Relaxed point defects in Sr3Sc2O5Te (P4/mmm)

Each is one defect in a periodic cell, named by the atoms that it adds and removes. Nearby atoms may have rearranged, and its site needn't be the most stable one. Unless it was free, the lattice is the bulk crystal's, which may come from another functional.

Sc in place of one Sr atom (O40Sc17Sr23Te8, charge +1), loosely relaxed in r2SCAN:
88
Lattice="-8.2586 -8.2586 0 8.2586 -8.2586 0 0 -8.2586 11.1786" pbc="T T T"
O -1.898 -14.615 0.014
O 1.906 -14.608 0.012
O -6.355 -10.167 0.013
O 6.361 -10.161 0.015
Sc -2.04 -14.477 1.971
Sc 2.039 -14.477 1.971
Sc -6.219 -10.3 1.97
Sc -2.06 -10.319 1.953
Sc 2.06 -10.32 1.953
Sc 6.217 -10.301 1.971
Sc -2.061 -6.199 1.954
Sc 2.06 -6.198 1.954
O -4.159 -6.232 2.149
O -2.023 -12.416 2.151
O 2.028 -12.417 2.153
O -4.157 -10.282 2.15
O 0 -10.328 2.198
O 4.157 -10.282 2.152
O -2.07 -8.259 2.203
O 2.072 -8.259 2.198
O 0 -6.188 2.199
O 4.158 -6.234 2.15
O -2.025 -4.103 2.154
O 2.028 -4.101 2.156
O 0 -14.616 2.497
O -6.359 -8.259 2.495
O 6.36 -8.259 2.496
O 0 -1.899 2.499
Sc 0 -16.516 3.36
Sr -4.128 -12.389 3.645
Sr 4.13 -12.387 3.648
Sr 0 -12.398 3.726
Sr -4.142 -8.257 3.727
Sr -0.001 -8.26 3.673
Sr 4.141 -8.259 3.726
Sr -0.001 -4.118 3.725
Te -2.063 -18.565 5.616
Te 2.058 -18.576 5.615
Te -2.067 -14.478 5.618
Te 2.059 -14.475 5.62
Te -6.172 -14.43 5.555
Te 6.174 -14.43 5.552
Te -2.09 -10.345 5.552
Te 2.091 -10.338 5.55
Sr -0.004 -8.263 7.345
Sr -0.001 -20.667 7.446
Sr -4.145 -16.52 7.443
Sr -0.003 -16.519 7.386
Sr 4.145 -16.518 7.443
Sr -0.001 -12.371 7.444
Sr -4.127 -12.387 7.472
Sr 4.126 -12.392 7.472
O -0.002 -22.74 8.861
O -6.22 -16.517 8.857
O 6.216 -16.517 8.861
O -0.002 -10.3 8.863
O -2.067 -20.659 9.031
O 2.065 -20.66 9.028
O -4.143 -18.584 9.035
O -0.001 -18.6 8.961
O 4.141 -18.581 9.037
O -2.084 -16.516 8.956
O 2.08 -16.516 8.962
O -4.144 -14.453 9.035
O 4.141 -14.454 9.038
O -0.001 -14.437 8.964
O -2.065 -12.374 9.032
O 2.063 -12.373 9.031
Sc -2.062 -18.577 9.169
Sc 2.059 -18.578 9.169
Sc -6.22 -14.478 9.218
Sc -2.062 -14.455 9.17
Sc 2.059 -14.454 9.17
Sc 6.216 -14.477 9.22
Sc -2.043 -10.3 9.221
Sc 2.039 -10.299 9.218
Sr -0.001 -8.26 10.903
Sr -0.006 -20.495 11.088
Sr -3.977 -16.52 11.086
Sr -0.003 -16.52 11.122
Sr 3.972 -16.52 11.084
Sr -0.005 -12.543 11.089
Sr -4.142 -12.395 11.078
Sr 4.119 -12.392 11.079
O -2.016 -18.532 11.155
O 2.017 -18.541 11.155
O -2.019 -14.501 11.155
O 2.02 -14.492 11.156

One Sr vacancy (O80Sc32Sr47Te16, charge -2), relaxed in r2SCAN:
175
Lattice="8.2586 8.2586 -11.1786 8.2586 -8.2586 -11.1786 -8.2586 8.2586 -11.1786" pbc="T T T"
Sr 8.258 8.257 -29.972
Te 6.195 6.195 -27.926
Te 10.32 6.195 -27.923
Te 6.195 10.319 -27.924
Sr 4.121 4.121 -26.067
Sr 8.257 4.125 -26.056
Sr 4.126 8.257 -26.057
Sr 8.257 8.257 -26.082
Sr 4.122 12.394 -26.067
O 4.132 2.07 -24.631
O 8.256 2.064 -24.552
O 12.382 2.072 -24.623
O 2.072 4.132 -24.62
O 6.199 4.129 -24.572
O 10.317 4.128 -24.569
O 4.129 6.199 -24.572
O 8.257 6.193 -24.577
O 2.064 8.257 -24.553
O 6.193 8.257 -24.574
O 4.128 10.317 -24.571
O 2.071 12.382 -24.622
Sc 2.053 2.053 -24.295
Sc 6.177 2.062 -24.329
Sc 10.335 2.06 -24.329
Sc 14.463 2.052 -24.296
Sc 2.063 6.179 -24.328
Sc 6.193 6.193 -24.33
Sc 10.321 6.193 -24.33
Sc 2.061 10.335 -24.329
Sc 6.193 10.322 -24.329
Sc 2.052 14.463 -24.296
Sr 4.041 0.015 -22.361
O 6.149 2.072 -22.356
O 10.345 2.068 -22.357
O 2.295 2.261 -22.356
O 14.235 2.268 -22.357
Sr 8.259 4.121 -22.357
Sr 12.408 4.098 -22.356
O 2.072 6.161 -22.356
O 6.212 6.211 -22.357
O 10.302 6.208 -22.357
Sr 4.126 8.258 -22.357
Sr 8.257 8.257 -22.357
O 2.061 10.349 -22.356
O 6.209 10.302 -22.356
Sr 0.013 12.474 -22.353
O 2.264 14.231 -22.356
Sr 4.103 4.103 -22.35
Sc 2.052 2.052 -20.418
Sc 6.178 2.061 -20.384
Sc 10.336 2.059 -20.385
Sc 14.464 2.051 -20.417
Sc 2.062 6.179 -20.385
Sc 6.194 6.193 -20.383
Sc 10.322 6.193 -20.384
Sc 2.061 10.335 -20.383
Sc 6.193 10.322 -20.383
Sc 2.053 14.463 -20.416
O 8.256 2.064 -20.161
O 2.065 8.257 -20.159
O 2.145 -0.002 -20.12
O 6.2 -0.001 -20.137
O 10.314 -0.001 -20.133
O 14.37 -0.002 -20.119
O 0 2.144 -20.119
O 4.133 2.072 -20.083
O 12.383 2.072 -20.09
O 2.074 4.132 -20.094
O 6.198 4.129 -20.143
O 10.318 4.128 -20.144
O -0.001 6.198 -20.139
O 4.13 6.198 -20.142
O 8.258 6.193 -20.136
O 6.194 8.257 -20.139
O -0.001 10.314 -20.134
O 4.129 10.317 -20.142
O 2.07 12.382 -20.091
O -0.001 14.369 -20.119
Sr 8.257 0 -18.658
Sr 8.257 4.125 -18.657
Sr 0 8.257 -18.659
Sr 4.127 8.256 -18.656
Sr 4.127 -0.002 -18.637
Sr 12.387 -0.002 -18.636
Sr 0 4.126 -18.638
Sr 4.121 4.121 -18.644
Sr 12.395 4.121 -18.646
Sr 8.258 8.257 -18.631
Sr -0.002 12.387 -18.636
Sr 4.122 12.394 -18.646
Te 6.197 -2.062 -16.765
Te 10.318 -2.061 -16.767
Te 6.199 2.059 -16.768
Te 10.318 2.059 -16.767
Te -2.062 6.196 -16.768
Te 2.06 6.198 -16.768
Te 6.195 6.194 -16.788
Te -2.059 10.317 -16.768
Te 2.059 10.317 -16.767
Te 6.195 10.319 -16.788
Te 2.061 2.061 -16.743
Sr 4.136 -4.137 -14.888
Sr 8.259 -4.132 -14.897
Sr 4.13 0 -14.879
Sr 8.259 -0.002 -14.875
Sr -0.001 4.131 -14.879
Sr 4.134 4.135 -14.888
Sr 8.257 4.128 -14.898
Sr -4.132 8.257 -14.899
Sr -0.002 8.259 -14.875
Sr 4.129 8.257 -14.899
O 8.258 -6.114 -13.415
O 6.186 -4.126 -13.435
O 4.127 -2.06 -13.391
O 8.258 -2.061 -13.394
O 2.063 -0.001 -13.394
O 6.193 -0.002 -13.382
O -0.002 2.063 -13.397
O 4.127 2.058 -13.39
O 8.257 2.055 -13.401
O -2.061 4.128 -13.39
O 2.058 4.128 -13.389
O 6.183 4.123 -13.436
O 8.257 6.111 -13.416
O -4.126 6.183 -13.437
O -0.002 6.193 -13.383
O 4.122 6.185 -13.441
O -6.113 8.257 -13.413
O -2.06 8.258 -13.396
O 2.055 8.258 -13.401
O 6.11 8.257 -13.414
Sc 6.194 -2.077 -13.151
Sc 2.062 2.063 -13.151
Sc 6.195 2.075 -13.151
Sc 2.075 6.196 -13.151
Sc -2.078 6.196 -13.15
Sc 6.205 6.203 -13.118
Sr 8.243 -4.191 -11.18
O 6.195 -2.086 -11.178
Sr 4.13 0.002 -11.178
Sr 8.252 0.007 -11.178
O 2.045 2.045 -11.178
O 6.193 2.072 -11.178
Sr -0.001 4.136 -11.178
Sr -4.154 4.155 -11.178
Sr 4.154 4.155 -11.177
O 5.975 5.993 -11.178
O -2.076 6.186 -11.178
O 2.077 6.194 -11.178
Sr 0.005 8.251 -11.178
Sr 4.229 8.251 -11.18
Sc 6.195 -2.077 -9.205
Sc 2.063 2.063 -9.205
Sc 6.195 2.075 -9.205
Sc -2.078 6.196 -9.206
Sc 2.076 6.196 -9.205
Sc 6.204 6.204 -9.238
O 4.128 -2.06 -8.965
O 2.064 -0.001 -8.962
O 6.193 -0.002 -8.974
O -0.001 2.063 -8.959
O 4.128 2.058 -8.966
O -2.06 4.128 -8.965
O 2.058 4.128 -8.967
O -0.001 6.193 -8.973
O 6.186 -4.126 -8.92
O 6.184 4.123 -8.92
O -4.126 6.182 -8.917
O 4.123 6.184 -8.915
Sr 4.13 0 -7.476
Sr -0.001 4.131 -7.477
Sr 4.134 4.135 -7.468
Te 2.062 -2.063 -5.611
Te 2.062 2.062 -5.612
Sr -0.001 -0.001 -3.562
